Crystal record: Ti3CuZn2CdSi2 (Amm2)

This crystal was derived from Sc3CuZn3Si2 (P-62m; itself a constructed crystal) by replacing 33.3% of the Zn by Cd in an ordered pattern, then replacing Sc by Mg, then replacing Mg by Ti.

How was it computed?
Structure relaxed by r2SCAN in the program VASP. Relaxed separately: the machine-learned potential PET-MAD-S 1.6 and SG4 (VASP).

Computing times, on virtual CPUs of a shared Intel Xeon server
Method | k-points | One run
r2SCAN (VASP) | 6×6×8 | 2.9 min on 8 CPUs
SG4 (VASP) | 6×6×8 | 2.8 min on 2 CPUs
PET-MAD-S 1.6 | n/a | under 1 s on 1 CPU
One run is the wall time to compute the 9-atom cell from scratch, at fixed geometry with those k-points, plus any analysis of its bands, orbitals and charges, which differs between methods.

SG4 is a GGA for solids, built on the semiclassical atom's expansion to fourth order. The density of states is a broadened average over interpolated bands, and can be 20% or more from the value at the Fermi level itself.

Where are the atoms?
{"space_group": "Amm2 (No. 38)", "abc_angstrom": [3.839, 10.899, 6.5], "angles": [90, 90, 90], "sites": [["Si", "4e", 0.5, 0.1733, 0.4918], ["Ti", "2a", 0, 0, 0.4181], ["Ti", "4d", 0, 0.2829, 0.2809], ["Cu", "2a", 0, 0, 0.0203], ["Cd", "2b", 0.5, 0, 0.7573], ["Zn", "4e", 0.5, 0.1213, 0.1295]]}

What is known of its stability?
At 0 K, PET-MAD-S 1.6 finds no imaginary vibration in a supercell of 72 atoms.

What does the calculation predict?
Property | Method and value
Formation energy (eV/atom) | r2SCAN gives −0.295, PET-MAD-S 1.6 gives −0.322, SG4 gives −0.351
Volume per atom (Å³) | r2SCAN gives 15.11, PET-MAD-S 1.6 gives 15.15, SG4 gives 14.85
Bulk modulus (GPa) | PET-MAD-S 1.6 gives 119
Density of states within 0.4 eV of E_F (states/eV per atom) | r2SCAN gives 0.73, SG4 gives 0.77

It has no band gap in r2SCAN, and the states at the Fermi level are mainly Ti d.